Relaxed structures: YInO3/AgTa0.5Nb0.5O3 on YInO3(001)

Each layer is strained to the substrate's lattice, and an alloy is one ordered cell. In a superlattice, the layers' middles were held while the interfaces relaxed.

Bulk AgTa0.5Nb0.5O3, strained in its (001) plane, started from a⁻a⁻c⁻ tilts (AgTa0.5Nb0.5O3), relaxed in r2SCAN:
{"group": "C2/m", "cell": {"a": 9.616, "b": 5.676, "c": 5.676, "beta": 126.15}, "sites": [["Ag", "4i", 0.2499, 0, 0.754], ["Nb", "2d", 0, 0.5, 0.5], ["O", "4i", 0.2498, 0.5, 0.6849], ["O", "8j", 0.032, 0.2495, 0.7825], ["Ta", "2a", 0, 0, 0]]}

A superlattice of the two layers (11 Ag, 13 In, 5 Nb, 72 O, 6 Ta and 13 Y atoms), relaxed in r2SCAN:
120
Lattice="5.676 0 0 0 5.676 0 0.0083 0 47.5961" pbc="T T T"
In 2.878 2.81 -0.001
Ta 5.6 5.579 0.01
O 3.912 0.799 0.172
O 4.803 3.768 0.151
O 0.388 5.658 1.898
Ag 0.028 2.642 1.957
O 2.419 2.878 2.009
Ag 2.79 5.521 1.987
O 4.379 1.493 3.622
O 4.174 4.332 3.647
Ta 2.86 2.61 3.859
Nb 5.669 5.447 3.902
O 1.575 1.241 4.152
O 1.285 4.107 4.158
O 5.314 0.023 5.821
Ag 0.016 2.735 5.837
O 3.196 2.872 5.829
Ag 2.817 5.587 5.85
O 1.419 1.417 7.514
O 1.419 4.26 7.514
Ta 0.003 0 7.763
Nb 2.841 2.838 7.763
O 4.263 1.416 8.012
O 4.263 4.259 8.012
O 0.373 0 9.705
Ag 2.866 0 9.703
O 2.472 2.838 9.702
Ag 5.656 2.838 9.705
O 4.258 1.421 11.395
O 4.259 4.254 11.395
Nb 0.005 0 11.645
Ta 2.843 2.838 11.645
O 1.426 1.422 11.894
O 1.427 4.255 11.894
Ag 2.819 0 13.586
O 5.312 0 13.584
Ag 0.03 2.838 13.584
O 3.213 2.838 13.587
O 1.506 1.325 15.255
O 1.337 4.162 15.267
Nb 2.858 2.633 15.517
Ta 5.669 5.479 15.525
O 4.338 1.473 15.785
O 4.19 4.314 15.789
Ag 0.06 2.776 17.421
Ag 2.821 5.629 17.393
O 2.441 2.794 17.471
O 0.408 5.675 17.458
O 4.489 4.037 19.003
O 4.097 1.175 19.126
Nb 5.656 0.158 19.404
Ta 2.939 3.04 19.378
O 1.33 1.469 19.74
O 1.791 4.495 19.807
O 3.388 2.619 21.2
O 5.094 5.444 21.222
Y 2.818 0.401 21.42
Ag 0.051 3.05 21.53
O 1.296 1.63 22.71
O 2.06 4.752 22.977
In 2.882 2.866 23.379
In 0.137 5.611 23.355
O 4.045 1.114 23.754
O 4.625 3.987 24.056
Y 2.991 5.381 25.246
O 0.863 0.4 25.374
Y 5.625 2.502 25.404
O 2.093 3.233 25.391
O 4.011 1.106 26.676
O 4.732 3.847 26.923
In 2.898 2.84 27.398
In 0.048 5.672 27.393
O 1.162 1.721 28.001
O 1.797 4.572 28.016
Y 2.744 0.325 29.439
O 3.674 2.43 29.42
Y 0.128 3.171 29.377
O 4.892 5.297 29.416
O 1.089 1.756 30.853
O 1.766 4.594 30.853
In 0.008 0 31.444
In 2.846 2.838 31.444
O 3.927 1.082 32.035
O 4.604 3.92 32.035
O 0.814 0.392 33.463
Y 5.583 2.509 33.463
O 2.04 3.23 33.463
Y 2.948 5.347 33.463
O 3.927 1.082 34.891
O 4.604 3.92 34.891
In 0.008 0 35.482
In 2.846 2.838 35.482
O 1.089 1.756 36.073
O 1.766 4.594 36.073
Y 2.745 0.329 37.501
O 3.652 2.446 37.501
Y 0.11 3.167 37.501
O 4.878 5.284 37.501
O 1.742 4.584 38.922
O 1.061 1.772 38.954
In 2.844 2.841 39.526
In 5.667 5.674 39.52
O 3.908 1.081 40.11
O 4.558 3.96 40.217
O 0.829 0.381 41.526
Y 5.592 2.483 41.549
O 2.068 3.199 41.556
Y 2.935 5.346 41.579
O 4.026 1.064 42.944
O 4.789 3.778 43.171
In 2.877 2.793 43.551
In 0.09 5.633 43.552
O 1.962 4.661 44.005
O 1.171 1.691 44.218
Y 2.753 0.277 45.627
O 3.581 2.423 45.584
Y 0.046 3.075 45.586
O 5.003 5.309 45.605
O 1.579 4.415 46.913
O 1.091 1.421 47.013
